Relaxed point defects in ScIn3S6 (R3)

Each is one defect in a periodic cell, named by the atoms that it adds and removes. Nearby atoms may have rearranged, and its site needn't be the most stable one. Unless it was free, the lattice is the bulk crystal's, which may come from another functional.

S in place of one Sc atom (In15S31Sc4, charge -2, atomic moments summing to 0.7 μB), loosely relaxed in r2SCAN:
50
Lattice="0 -7.586 -5.8979 9.8546 -5.6895 0 -3.2849 -9.4826 5.8979" pbc="T T T"
In 6.695 -11.508 -5.242
S 7.843 -13.496 -4.209
S 4.298 -11.555 -4.162
S 1.098 -9.304 -4.188
In 3.287 -9.481 -2.961
In 9.654 -9.498 -2.968
In 6.508 -15.167 -2.95
In -0.072 -7.593 -2.466
In 3.388 -13.149 -2.294
In 6.539 -7.627 -2.218
S 8.847 -7.82 -1.262
S 1.957 -4.042 -1.269
S 5.411 -16.837 -1.177
S 2.161 -14.983 -1.211
S -1.035 -13.332 -1.186
S 8.73 -11.295 -1.164
S 2.199 -11.159 -1.175
S 5.24 -9.558 -1.15
S -1.314 -9.494 -1.172
S 2.222 -7.721 -1.19
S 5.491 -5.528 -1.178
S 5.628 -13.376 -1.137
S -0.118 -16.559 -0.905
Sc 3.023 -17.012 -0.031
Sc -0.063 -11.316 -0.014
Sc 3.256 -5.733 0.017
Sc 6.57 -11.387 0.115
In -0.081 -3.709 0.579
In 6.522 -15.183 0.68
In 3.181 -9.478 0.663
In -0.295 -14.96 1.015
S 4.129 -18.772 1.673
S 4.214 -15.391 1.748
S -2.608 -15.273 1.669
S 1.059 -13.029 1.702
S -2.04 -11.471 1.664
S 4.239 -7.407 1.727
S 1.292 -5.571 1.735
S 4.534 -11.365 1.763
S 7.522 -9.682 1.803
S 0.878 -9.618 1.793
S 1.255 -16.956 1.902
S 7.533 -13.136 1.88
In 0.062 -7.389 2.9
In 3.365 -13.294 3.009
In -0.095 -11.591 3.563
In 6.445 -11.366 3.761
S 5.245 -13.35 4.693
S 2.185 -11.549 4.704
S -1.807 -10.07 4.889

S in place of one In atom (In14S31Sc5, charge +1), loosely relaxed in r2SCAN:
50
Lattice="0 -7.586 -5.8979 9.8546 -5.6895 0 -3.2849 -9.4826 5.8979" pbc="T T T"
In 6.598 -11.368 -5.205
S 4.257 -11.513 -4.192
S 7.981 -13.246 -4.148
S 0.966 -9.269 -4.088
In 6.573 -15.155 -3.028
In 3.231 -9.493 -2.942
In 3.326 -13.267 -2.307
In 6.625 -7.568 -2.177
In -0.056 -7.697 -2.081
S 2.078 -15.202 -1.32
S -0.986 -13.372 -1.323
S 8.838 -11.191 -1.285
S 5.261 -9.497 -1.254
S 5.49 -16.864 -1.239
S 5.637 -13.41 -1.249
S 2.242 -11.233 -1.185
S -1.331 -9.625 -1.191
S 2.302 -7.721 -1.201
S 8.923 -7.715 -1.156
S 5.544 -5.506 -1.2
S 1.997 -3.817 -1.193
Sc 3.244 -16.997 -0.072
Sc -3.193 -17.062 0.014
Sc -0.026 -11.506 -0.01
Sc 6.564 -11.4 -0.015
Sc 3.287 -5.677 0.011
In 6.563 -15.179 0.648
In 3.258 -9.503 0.674
In 0.012 -3.802 0.701
S -0.028 -15.148 0.889
S 4.216 -18.702 1.741
S 1.169 -16.886 1.688
S 4.261 -15.36 1.746
S -1.977 -15.311 1.71
S 0.875 -13.367 1.721
S 7.59 -13.082 1.696
S -1.982 -11.432 1.723
S 4.587 -11.438 1.705
S 0.95 -9.764 1.71
S 7.511 -9.63 1.651
S 4.322 -7.387 1.667
S 1.31 -5.738 1.692
In 6.555 -18.893 2.95
In 3.375 -13.32 2.98
In 0.022 -7.597 2.975
In 6.57 -11.345 3.595
In -0.049 -11.332 3.711
S 2.306 -11.542 4.639
S -1.098 -9.302 4.622
S 5.326 -13.271 4.766

Sc in place of one S atom (In15S29Sc6, charge +1), relaxed in r2SCAN:
50
Lattice="0 -7.586 -5.8979 9.8546 -5.6895 0 -3.2849 -9.4826 5.8979" pbc="T T T"
Sc 0.047 -7.565 -5.839
S 7.878 -13.272 -4.115
S 4.35 -11.552 -4.061
S 1.037 -9.31 -4.136
S 0.989 -5.902 -4.106
In 6.605 -15.179 -2.973
In 3.303 -9.482 -2.98
Sc 6.756 -11.347 -2.864
In 3.249 -13.183 -2.328
In 0.111 -7.631 -2.261
In 6.573 -7.331 -2.057
S 5.578 -9.563 -1.365
S 5.619 -13.249 -1.287
S 1.99 -15.078 -1.207
S -0.959 -13.438 -1.162
S -1.293 -9.519 -1.187
S 2.45 -7.73 -1.174
S 5.52 -5.281 -1.185
S 1.985 -3.926 -1.182
S 5.524 -16.861 -1.101
S 8.716 -11.386 -1.085
S 2.27 -11.134 -1.149
S 8.892 -7.654 -1.147
Sc 3.163 -16.913 -0.132
Sc -0.01 -11.382 0.002
Sc 3.328 -5.622 0.075
In 3.52 -20.327 0.276
Sc 6.608 -11.407 0.276
In 0.042 -3.766 0.537
In -0.01 -15.234 0.746
In 6.695 -15.247 0.724
In 3.133 -9.449 0.749
S 4.316 -15.441 1.72
S 0.984 -13.101 1.738
S -1.963 -11.502 1.745
S 0.854 -9.639 1.729
S 4.333 -7.425 1.74
S 1.278 -5.723 1.723
S 1.468 -17.122 1.804
S 7.535 -13.149 1.835
S 4.568 -11.306 1.765
S 7.628 -9.656 1.81
In 6 -18.918 2.481
In 3.297 -13.283 2.759
In -0.024 -7.575 2.944
In -0.133 -11.459 3.657
In 6.613 -11.312 3.704
S 2.322 -11.274 4.437
S 5.384 -13.35 4.52
S -0.988 -9.314 4.755

Sc in place of one S atom (In15S29Sc6, charge +3), relaxed in r2SCAN:
50
Lattice="0 -7.586 -5.8979 9.8546 -5.6895 0 -3.2849 -9.4826 5.8979" pbc="T T T"
In 6.575 -11.473 -5.204
S 1.009 -9.467 -4.21
S 7.892 -13.408 -4.115
S 4.228 -11.647 -4.057
In 6.492 -15.232 -2.955
In 3.314 -9.545 -2.955
Sc 0.003 -11.287 -2.809
In 0.003 -7.582 -2.262
In 6.486 -7.593 -2.249
In 3.367 -13.349 -2.133
In 7.247 -19.043 -1.524
S 8.609 -11.255 -1.406
S 8.887 -7.679 -1.397
S 1.987 -3.991 -1.341
S 5.58 -16.919 -1.173
S 1.806 -15.14 -1.187
S 2.019 -11.371 -1.225
S -1.115 -9.672 -1.195
S 2.305 -7.793 -1.194
S 5.678 -13.467 -1.149
S 5.262 -9.578 -1.144
S 5.485 -5.522 -1.149
Sc 3.282 -17.062 -0.092
Sc 9.732 -5.711 -0.045
Sc 3.285 -5.719 0.062
In -0.108 -3.868 0.07
Sc 6.543 -11.447 0.184
Sc 0.059 -11.287 0.463
In 6.375 -15.218 0.736
In 3.365 -9.478 0.666
In 0.084 -15.323 0.84
S 4.187 -18.784 1.701
S 1.348 -17.228 1.742
S -2.306 -15.406 1.662
S 4.091 -15.342 1.747
S 4.55 -11.384 1.719
S 7.714 -9.62 1.739
S 0.927 -13.166 1.84
S 7.511 -13.181 1.804
S -2.031 -11.357 1.794
S 4.199 -7.393 1.831
S 1.051 -5.639 1.753
S 1.145 -9.702 1.932
In 6.483 -19.02 2.657
In -0.071 -7.72 2.819
In 3.328 -13.204 2.964
In -0.058 -11.401 3.85
S 5.304 -13.27 4.749
S 2.269 -11.581 4.766
S -1.079 -9.254 4.762

Sc in place of one S atom (In15S29Sc6, charge +5), loosely relaxed in r2SCAN:
50
Lattice="0 -7.586 -5.8979 9.8546 -5.6895 0 -3.2849 -9.4826 5.8979" pbc="T T T"
In 6.587 -11.262 -5.248
S 7.868 -13.26 -4.277
S 0.97 -9.229 -4.227
S 4.304 -11.523 -4.143
In 3.211 -9.493 -3.065
In 6.571 -15.135 -3.028
In 3.237 -5.652 -2.796
In -0.139 -7.633 -2.355
In 6.719 -7.564 -2.266
In 3.355 -13.18 -2.172
S 1.972 -15.178 -1.438
S 8.858 -11.148 -1.344
S 5.267 -9.447 -1.345
S 2.245 -7.538 -1.329
S 5.373 -5.575 -1.33
S 2.096 -3.844 -1.304
S 5.548 -16.874 -1.237
S 5.664 -13.434 -1.245
S 2.238 -11.115 -1.239
S -1.289 -9.533 -1.201
S 8.998 -7.721 -1.24
Sc 6.596 -11.321 -0.176
Sc 3.291 -16.997 -0.122
Sc 0.085 -15.335 0.124
Sc 0.089 -11.173 0.084
Sc 3.218 -5.654 0.311
In 3.467 -9.438 0.528
In -0.149 -3.741 0.62
In 6.56 -15.123 0.673
S -2.141 -15.158 1.483
S 0.942 -13.253 1.503
S 4.52 -11.513 1.49
S 1.137 -17.021 1.572
S -1.922 -11.381 1.643
S 4.26 -18.659 1.665
S 4.218 -15.35 1.705
S 7.554 -12.97 1.707
S 1.182 -9.701 1.722
S 7.445 -9.657 1.713
S 4.259 -7.387 1.751
S 1.187 -5.523 1.846
In 0.051 -7.654 2.419
In 6.537 -18.898 2.805
In 3.226 -13.282 2.838
In 6.173 -11.329 3.371
In -0.042 -11.281 3.622
S -1.176 -9.134 4.383
S 2.277 -11.528 4.6
S 5.216 -13.279 4.676
Sc 6.586 -15.107 5.85

Sc in place of one S atom (In15S29Sc6, charge -1), loosely relaxed in r2SCAN:
50
Lattice="0 -7.586 -5.8979 9.8546 -5.6895 0 -3.2849 -9.4826 5.8979" pbc="T T T"
Sc 0.018 -7.561 -5.816
S 7.838 -13.21 -4.053
S 4.328 -11.496 -4.058
S 1.021 -9.29 -4.1
S 0.918 -5.84 -4.117
In 6.61 -15.173 -2.965
Sc 6.683 -11.163 -2.863
In 3.266 -9.414 -2.938
In 6.731 -7.678 -2.37
In 3.242 -13.227 -2.333
In 0.056 -7.541 -2.259
S 5.636 -13.179 -1.322
S 2.008 -15.14 -1.176
S -0.941 -13.419 -1.194
S 2.215 -11.188 -1.193
S -1.272 -9.494 -1.16
S 2.363 -7.699 -1.162
S 5.663 -5.48 -1.205
S 5.531 -16.881 -1.097
S 8.64 -11.288 -1.093
S 5.338 -9.569 -1.112
S 9.016 -7.656 -1.108
S 2.091 -3.95 -1.14
Sc 3.19 -16.978 -0.011
Sc 0.007 -11.392 0.034
Sc 3.461 -5.661 0.04
In 3.507 -20.378 0.277
Sc 6.541 -11.409 0.315
In 0.09 -3.755 0.519
In -0.083 -15.22 0.71
In 6.721 -15.196 0.691
In 3.233 -9.512 0.677
S 4.354 -15.291 1.58
S -1.969 -11.475 1.724
S 0.922 -9.655 1.721
S 1.315 -5.74 1.681
S 1.345 -17.053 1.758
S 0.983 -13.103 1.754
S 7.599 -13.126 1.816
S 7.641 -9.647 1.814
S 4.328 -7.422 1.781
S 4.558 -11.378 1.856
In 5.942 -18.85 2.431
In 3.261 -13.356 2.835
In 0.041 -7.592 2.946
In -0.133 -11.456 3.654
In 6.614 -11.314 3.697
S 5.412 -13.358 4.543
S 2.308 -11.286 4.466
S -1.053 -9.331 4.691

Sc in place of one S atom (In15S29Sc6, charge -3), loosely relaxed in r2SCAN:
50
Lattice="0 -7.586 -5.8979 9.8546 -5.6895 0 -3.2849 -9.4826 5.8979" pbc="T T T"
In 6.663 -11.462 -5.226
S 7.825 -13.481 -4.168
S 4.335 -11.519 -4.186
S 1.033 -9.381 -4.083
S 0.916 -6.008 -4.105
In 6.479 -15.334 -2.969
Sc -0.01 -11.518 -3.014
In 3.352 -9.416 -3.044
In 3.359 -13.424 -2.351
In -0.022 -7.618 -2.293
In 6.449 -7.595 -2.253
S 8.587 -11.295 -1.353
S 8.854 -7.688 -1.376
S 2.06 -4.004 -1.432
In 7.341 -18.819 -1.267
S 5.623 -13.421 -1.308
S 2.007 -11.393 -1.3
S -1.157 -9.747 -1.345
S 2.138 -15.279 -1.226
S 5.21 -9.59 -1.202
S 5.54 -5.456 -1.184
S 5.402 -16.874 -1.132
S 2.292 -7.779 -1.134
Sc 9.813 -5.771 0.032
Sc 3.32 -5.682 0.021
Sc 3.184 -17.003 0.106
In -0.038 -3.901 0.124
Sc 6.503 -11.484 0.165
Sc 0.063 -11.292 0.34
In -0.115 -14.88 0.385
In 6.332 -15.257 0.611
In 3.155 -9.497 0.645
S 7.405 -13.299 1.591
S 4.358 -7.477 1.613
S -2.063 -11.447 1.676
S 4.486 -11.316 1.671
S 4.228 -18.796 1.758
S 1.226 -16.927 1.803
S 4.156 -15.308 1.84
S 7.514 -9.766 1.817
S 0.888 -9.508 1.803
S 1.523 -5.644 1.755
S 1.117 -12.998 1.879
In 6.516 -19.06 2.741
In 3.422 -13.133 3.016
In -0.276 -7.371 3.122
In 0.062 -11.414 3.686
S -1.179 -9.531 4.707
S 5.395 -13.246 4.789
S 2.322 -11.483 4.805

Sc in place of one S atom (In15S29Sc6, charge +2, atomic moments summing to 0.7 μB), loosely relaxed in r2SCAN:
50
Lattice="0 -7.586 -5.8979 9.8546 -5.6895 0 -3.2849 -9.4826 5.8979" pbc="T T T"
Sc 0.052 -7.594 -5.88
S 7.844 -13.29 -4.17
S 4.352 -11.505 -4.116
S 1.042 -9.29 -4.148
S 0.945 -5.908 -4.118
In 6.584 -15.202 -2.958
In 3.312 -9.452 -2.973
Sc 6.651 -11.481 -2.824
In 3.227 -13.191 -2.332
In 0.109 -7.632 -2.249
In 6.555 -7.34 -2.067
S 5.578 -9.587 -1.375
S 1.979 -15.077 -1.193
S -0.955 -13.436 -1.17
S 5.586 -13.252 -1.249
S 8.68 -11.325 -1.201
S 2.276 -11.126 -1.174
S -1.302 -9.5 -1.183
S 2.442 -7.73 -1.164
S 8.901 -7.714 -1.226
S 5.558 -5.28 -1.162
S 1.974 -3.927 -1.185
S 5.533 -16.857 -1.099
Sc 3.173 -16.892 -0.121
Sc -0.008 -11.387 -0.009
Sc 3.335 -5.628 0.05
In 3.586 -20.36 0.309
Sc 6.599 -11.367 0.324
In 0.065 -3.752 0.558
In -0.021 -15.209 0.742
In 6.685 -15.245 0.738
In 3.124 -9.44 0.751
S 4.306 -15.424 1.723
S 0.987 -13.09 1.746
S -1.965 -11.494 1.747
S 1.296 -5.716 1.704
S 1.46 -17.091 1.807
S 7.559 -13.132 1.812
S 4.564 -11.286 1.785
S 0.859 -9.665 1.759
S 7.653 -9.645 1.811
S 4.325 -7.403 1.752
In 6.065 -18.942 2.471
In 3.291 -13.275 2.763
In -0.008 -7.578 2.949
In -0.108 -11.466 3.678
In 6.618 -11.307 3.714
S 5.394 -13.356 4.532
S 2.346 -11.303 4.523
S -0.975 -9.32 4.765

Sc in place of one S atom (In15S29Sc6, charge +4, atomic moments summing to 0.6 μB), loosely relaxed in r2SCAN:
50
Lattice="0 -7.586 -5.8979 9.8546 -5.6895 0 -3.2849 -9.4826 5.8979" pbc="T T T"
In 6.528 -11.483 -5.16
S 1.066 -9.443 -4.25
S 7.911 -13.409 -4.119
S 4.205 -11.652 -4.035
In 6.531 -15.198 -2.949
In 3.344 -9.531 -2.924
Sc 0.081 -11.209 -2.828
In 0.039 -7.57 -2.275
In 6.516 -7.605 -2.244
In 3.389 -13.345 -2.107
S 8.632 -11.259 -1.412
S 8.909 -7.707 -1.385
S 1.985 -4.012 -1.363
S 5.543 -16.867 -1.165
S 2.076 -11.339 -1.191
S -1.084 -9.657 -1.196
S 2.315 -7.8 -1.166
S 1.809 -15.097 -1.142
S 5.691 -13.49 -1.105
S 5.29 -9.586 -1.098
S 5.469 -5.574 -1.121
Sc 3.243 -17.074 -0.079
Sc 9.762 -5.732 -0.04
Sc 6.599 -11.455 0.099
Sc 3.266 -5.721 0.064
In -0.079 -3.901 0.061
Sc 0.134 -11.176 0.486
In 3.448 -9.451 0.712
In 6.379 -15.204 0.801
In 0.065 -15.335 0.875
S 4.2 -18.79 1.693
S -2.325 -15.4 1.653
S 4.081 -15.359 1.743
S 1.35 -17.218 1.765
S 7.593 -13.156 1.795
S 0.888 -13.137 1.815
S 4.626 -11.451 1.799
S -1.985 -11.328 1.772
S 7.739 -9.637 1.773
S 4.242 -7.364 1.842
S 1.057 -5.63 1.781
S 1.255 -9.7 2.011
In 6.505 -18.988 2.621
In 0.005 -7.732 2.847
In 3.193 -13.288 2.986
In 6.529 -11.488 3.745
In -0.081 -11.402 3.889
S 5.182 -13.401 4.745
S 2.246 -11.608 4.791
S -1.061 -9.232 4.768

Sc in place of one S atom (In15S29Sc6, charge -2, atomic moments summing to 0.7 μB), loosely relaxed in r2SCAN:
50
Lattice="0 -7.586 -5.8979 9.8546 -5.6895 0 -3.2849 -9.4826 5.8979" pbc="T T T"
Sc -0.018 -7.678 -5.838
In 6.624 -11.445 -5.215
S 4.26 -11.539 -4.209
S 7.83 -13.434 -4.142
S 0.939 -9.557 -4.09
S 0.964 -6.082 -4.049
In 3.323 -9.433 -3.073
In 6.512 -15.307 -3.015
Sc -0.126 -11.772 -2.67
In 3.333 -13.343 -2.36
In 6.437 -7.582 -2.272
In -0.078 -7.623 -2.22
S 8.864 -7.671 -1.359
S 2.035 -3.912 -1.394
S 2.119 -15.234 -1.276
S 5.617 -13.399 -1.339
S 2.057 -11.378 -1.296
S 8.673 -11.211 -1.28
S -1.15 -9.758 -1.32
In 7.383 -18.875 -1.222
S 5.43 -16.875 -1.215
S 5.201 -9.553 -1.215
S 2.28 -7.81 -1.186
S 5.536 -5.46 -1.172
Sc 3.279 -5.69 -0.03
Sc 3.214 -16.944 0.068
Sc 6.482 -11.478 0.107
In 0.012 -3.771 0.183
Sc 0.037 -11.446 0.35
In -0.083 -14.84 0.405
In 6.371 -15.311 0.572
In 3.137 -9.474 0.667
S 7.41 -13.313 1.514
S 7.673 -9.695 1.643
S 1.314 -5.627 1.585
S 1.212 -16.955 1.743
S -2.09 -11.51 1.683
S 4.555 -11.244 1.702
S 4.28 -7.417 1.656
S 4.217 -18.782 1.763
S 0.863 -9.525 1.773
S 4.193 -15.308 1.85
S 1.174 -13.046 1.968
In 6.507 -19.111 2.737
In 3.505 -13.103 3.03
In -0.355 -7.418 3.069
In 0.127 -11.367 3.676
S -1.151 -9.483 4.7
S 5.438 -13.229 4.844
S 2.371 -11.47 4.822

In in place of one S atom (In16S29Sc5, charge +1), loosely relaxed in r2SCAN:
50
Lattice="0 -7.586 -5.8979 9.8546 -5.6895 0 -3.2849 -9.4826 5.8979" pbc="T T T"
Sc 0.005 -7.541 -5.833
In 6.408 -11.284 -5.415
S 4.094 -11.618 -4.166
S 1.048 -9.316 -4.165
S 7.912 -13.312 -4.13
S 1.084 -5.943 -4.095
In 7.51 -10.416 -3.08
In 6.596 -15.163 -2.995
In 3.31 -9.507 -3.005
In 3.278 -13.256 -2.317
In 0.071 -7.698 -2.31
In 6.566 -7.312 -2.032
S 5.571 -9.575 -1.403
S 1.977 -15.144 -1.239
S 5.582 -13.416 -1.213
S 2.326 -11.171 -1.17
S -1.291 -9.554 -1.207
S 2.397 -7.784 -1.197
S 5.369 -5.342 -1.227
S 1.936 -3.821 -1.227
S 5.495 -16.904 -1.118
S -1 -13.434 -1.15
S 8.868 -7.633 -1.105
S 8.757 -11.451 -1.016
Sc 3.176 -16.937 -0.117
Sc 0.048 -11.391 -0.058
Sc 3.133 -5.68 0.043
Sc 6.554 -11.465 0.14
In 6.565 -15.159 0.614
In -0.057 -3.759 0.627
In 0.048 -15.245 0.704
In 3.176 -9.457 0.746
S 1.014 -13.09 1.717
S -1.861 -11.265 1.704
S 0.904 -9.643 1.719
S 4.315 -7.403 1.697
S 1.193 -5.731 1.735
S 1.473 -17.151 1.792
S 4.268 -15.454 1.765
S 4.573 -11.333 1.755
S 7.523 -9.684 1.781
S 7.443 -13.137 1.871
In -3.129 -13.104 2.714
In 3.307 -13.258 2.818
In -0.106 -7.593 2.925
In -0.008 -11.373 3.637
In 6.549 -11.37 3.717
S 2.329 -11.391 4.593
S 5.244 -13.326 4.697
S -0.985 -9.304 4.75

In in place of one S atom (In16S29Sc5, charge +3), loosely relaxed in r2SCAN:
50
Lattice="0 -7.586 -5.8979 9.8546 -5.6895 0 -3.2849 -9.4826 5.8979" pbc="T T T"
In 6.537 -11.407 -5.223
S 7.9 -13.308 -4.175
S 0.984 -9.318 -4.2
S 4.226 -11.604 -4.127
In 6.557 -15.115 -2.987
In 3.248 -9.521 -3.015
In 0.027 -7.589 -2.324
In 6.573 -7.626 -2.28
In 3.314 -13.261 -2.2
In -0.64 -12.227 -2.229
S 8.807 -11.203 -1.291
S 8.932 -7.688 -1.336
S 2.001 -3.902 -1.274
S 5.58 -16.921 -1.248
S 5.655 -13.47 -1.168
S 2.17 -11.194 -1.236
S 5.319 -9.582 -1.199
S 2.333 -7.723 -1.234
S 5.501 -5.581 -1.189
S 1.883 -15.098 -1.134
S -1.207 -9.509 -1.129
Sc 3.294 -17.067 -0.073
Sc 6.642 -11.412 -0.026
Sc 3.288 -5.709 0.025
Sc 9.836 -5.703 -0.015
Sc 0.156 -11.129 0.349
In 0.01 -3.731 0.362
In 3.423 -9.416 0.551
In 6.545 -15.12 0.733
In 0.087 -15.322 0.839
S -2.296 -15.313 1.624
S 4.507 -11.535 1.567
S 4.28 -18.775 1.683
S 1.379 -17.211 1.728
S 4.214 -15.377 1.689
S -1.939 -11.313 1.75
S 7.593 -9.58 1.686
S 0.888 -13.109 1.756
S 4.255 -7.378 1.795
S 1.173 -5.659 1.794
S 7.602 -13.007 1.867
S 1.283 -9.699 1.959
In 6.561 -18.952 2.765
In 0.093 -7.746 2.831
In 3.156 -13.372 2.908
In 6.119 -11.454 3.479
In -0.036 -11.378 3.811
S 5.199 -13.394 4.682
S 2.315 -11.58 4.705
S -1.02 -9.202 4.721

In in place of one S atom (In16S29Sc5, charge +5), relaxed in r2SCAN:
50
Lattice="0 -7.586 -5.8979 9.8546 -5.6895 0 -3.2849 -9.4826 5.8979" pbc="T T T"
S 7.68 -13.193 -4.33
S 4.438 -11.428 -4.254
S 1.012 -9.118 -4.118
In 3.338 -9.384 -3.031
In 6.518 -15.193 -2.92
In 6.538 -11.601 -2.735
In 0.376 -3.798 -2.75
In 3.195 -13.196 -2.328
In 0.162 -7.597 -2.169
In 6.658 -7.396 -2.227
S 5.246 -5.492 -1.581
S 5.615 -9.575 -1.474
S 8.734 -11.227 -1.364
S 1.943 -15.067 -1.258
S 2.305 -11.079 -1.279
S -0.978 -13.398 -1.182
S 5.513 -13.287 -1.182
S -1.335 -9.422 -1.225
S 2.47 -7.734 -1.176
S 8.95 -7.733 -1.22
S 5.554 -16.854 -1.1
S 2.133 -3.678 -0.976
Sc 3.168 -16.875 -0.226
Sc 0.013 -11.343 -0.101
In 6.441 -3.991 -0.062
Sc -3.219 -16.978 -0.042
Sc 3.312 -5.704 0.06
Sc 6.624 -11.294 0.312
In 0.019 -15.179 0.705
In 6.715 -15.244 0.752
In 3.102 -9.416 0.755
In 0.064 -3.618 0.817
S 4.334 -15.441 1.645
S 1.472 -17.128 1.674
S 0.997 -13.021 1.667
S 0.838 -9.593 1.706
S 1.283 -5.667 1.669
S -2.306 -15.316 1.798
S 7.52 -13.086 1.794
S -1.884 -11.458 1.761
S 4.594 -11.196 1.75
S 7.621 -9.582 1.805
S 4.297 -7.37 1.76
In 3.343 -13.245 2.492
In -0.063 -7.506 2.925
In 0.084 -11.29 3.627
In 6.584 -11.309 3.751
S 5.299 -13.369 4.493
S 2.465 -11.422 4.539
S -0.989 -9.246 4.742

In in place of one S atom (In16S29Sc5, charge -1), loosely relaxed in r2SCAN:
50
Lattice="0 -7.586 -5.8979 9.8546 -5.6895 0 -3.2849 -9.4826 5.8979" pbc="T T T"
In 6.502 -11.453 -5.293
S 7.917 -13.432 -4.194
S 4.084 -11.55 -4.197
S 1.047 -9.306 -4.138
In 7.46 -9.866 -3.296
In 6.577 -15.213 -3.003
In 3.272 -9.431 -2.946
In 3.287 -13.217 -2.364
In -0.047 -7.572 -2.339
In 6.704 -7.516 -2.131
S 1.999 -15.13 -1.274
S 5.595 -13.384 -1.263
S 2.023 -3.838 -1.297
S -0.988 -13.422 -1.198
S 2.222 -11.221 -1.234
S 8.615 -11.231 -1.224
S -1.289 -9.516 -1.22
S 2.234 -7.694 -1.216
S 5.516 -5.491 -1.203
S 5.525 -16.925 -1.148
S 9.099 -7.593 -1.136
S 5.144 -9.488 -1.049
Sc 3.174 -16.939 -0.09
Sc 0.043 -11.388 -0.052
Sc -3.218 -17.025 0.049
Sc 3.206 -5.69 0.002
Sc 6.477 -11.397 0.059
In -0.02 -3.719 0.546
In 0.059 -15.235 0.644
In 6.574 -15.116 0.574
In 3.271 -9.488 0.684
S -2.185 -15.406 1.744
S 4.306 -15.376 1.676
S 1.037 -13.097 1.716
S -1.794 -11.175 1.7
S 7.542 -9.684 1.736
S 1.007 -9.645 1.696
S 4.286 -7.36 1.744
S 1.194 -5.711 1.652
S 1.388 -17.093 1.751
S 7.532 -13.087 1.751
S 4.578 -11.421 1.801
In -3.035 -13.088 2.615
In 3.318 -13.32 2.89
In -0.048 -7.585 2.864
In 0.07 -11.358 3.638
In 6.559 -11.404 3.644
S 5.309 -13.349 4.676
S 2.354 -11.476 4.665
S -0.97 -9.283 4.673

In in place of one S atom (In16S29Sc5, charge -3), loosely relaxed in r2SCAN:
50
Lattice="0 -7.586 -5.8979 9.8546 -5.6895 0 -3.2849 -9.4826 5.8979" pbc="T T T"
Sc 0.042 -7.574 -5.818
In 6.544 -11.496 -5.133
S 7.926 -13.453 -4.091
S 4.11 -11.555 -4.139
S 1.062 -9.319 -4.088
S 1.042 -5.952 -4.123
In 6.565 -15.264 -2.965
In 3.318 -9.385 -2.963
In 0.108 -3.806 -2.907
In 3.299 -13.173 -2.301
In -0.044 -7.614 -2.244
In 6.707 -7.633 -2.209
S 1.925 -15.026 -1.265
S 5.511 -16.913 -1.183
S -1.019 -13.408 -1.205
S 5.602 -13.379 -1.229
S 2.189 -11.175 -1.201
S -1.281 -9.561 -1.156
S 2.292 -7.674 -1.215
S 2.074 -3.841 -1.198
S 8.787 -11.265 -1.098
S 5.18 -9.523 -1.094
S 5.567 -5.527 -1.146
S 9.057 -7.68 -1.021
Sc 3.106 -16.932 -0.246
Sc 0.009 -11.397 0.027
Sc 6.549 -11.383 0.012
Sc 3.325 -5.704 0.02
In -0.037 -15.208 0.643
In 6.54 -15.178 0.641
In 3.276 -9.478 0.652
In 0.031 -3.781 0.663
In 4.416 -18.627 1.543
S 4.223 -15.309 1.614
S 1.332 -17.056 1.656
S 1.003 -13.113 1.728
S 7.537 -13.108 1.716
S -1.885 -11.322 1.731
S 7.562 -9.732 1.742
S 0.986 -9.609 1.685
S 1.258 -5.727 1.692
S 4.589 -11.405 1.757
S 4.264 -7.379 1.77
In 3.314 -13.309 2.927
In -0.062 -7.562 2.871
In 0.013 -11.358 3.58
In 6.537 -11.41 3.618
S 5.38 -13.397 4.621
S 2.283 -11.469 4.568
S -1.029 -9.294 4.651

In in place of one S atom (In16S29Sc5, charge +2, atomic moments summing to 0.7 μB), relaxed in r2SCAN:
50
Lattice="0 -7.586 -5.8979 9.8546 -5.6895 0 -3.2849 -9.4826 5.8979" pbc="T T T"
Sc 0.002 -7.554 -5.862
In 6.441 -11.369 -5.5
S 4.186 -11.592 -4.178
S 1.027 -9.287 -4.162
S 7.87 -13.274 -4.149
S 1.038 -5.929 -4.094
In 6.57 -15.16 -2.98
In 7.478 -10.502 -3.044
In 3.311 -9.504 -3.016
In 3.292 -13.243 -2.308
In 0.083 -7.702 -2.272
In 6.549 -7.344 -2.08
S 5.571 -9.603 -1.416
S 5.35 -5.374 -1.28
S 1.967 -15.124 -1.237
S -1.002 -13.428 -1.154
S 5.591 -13.4 -1.207
S 2.319 -11.159 -1.184
S -1.303 -9.542 -1.208
S 2.414 -7.783 -1.197
S 8.864 -7.691 -1.158
S 1.953 -3.795 -1.19
S 5.496 -16.895 -1.122
S 8.792 -11.429 -1.012
Sc 3.175 -16.914 -0.127
Sc 0.035 -11.388 -0.057
Sc 3.158 -5.692 0.049
Sc 6.554 -11.457 0.166
In 6.566 -15.158 0.623
In 0.032 -15.222 0.701
In 3.16 -9.464 0.75
In -0.05 -3.748 0.673
S 0.991 -13.077 1.727
S -1.891 -11.29 1.717
S 0.891 -9.644 1.737
S 4.306 -7.402 1.7
S 1.225 -5.708 1.738
S 1.456 -17.145 1.776
S 4.267 -15.448 1.755
S 4.57 -11.324 1.765
S 7.521 -9.662 1.776
S 7.452 -13.132 1.879
In 3.296 -13.262 2.775
In -3.074 -13.148 2.788
In -0.093 -7.573 2.927
In 0.006 -11.354 3.655
In 6.55 -11.355 3.717
S 2.354 -11.417 4.631
S 5.239 -13.337 4.68
S -0.997 -9.291 4.761
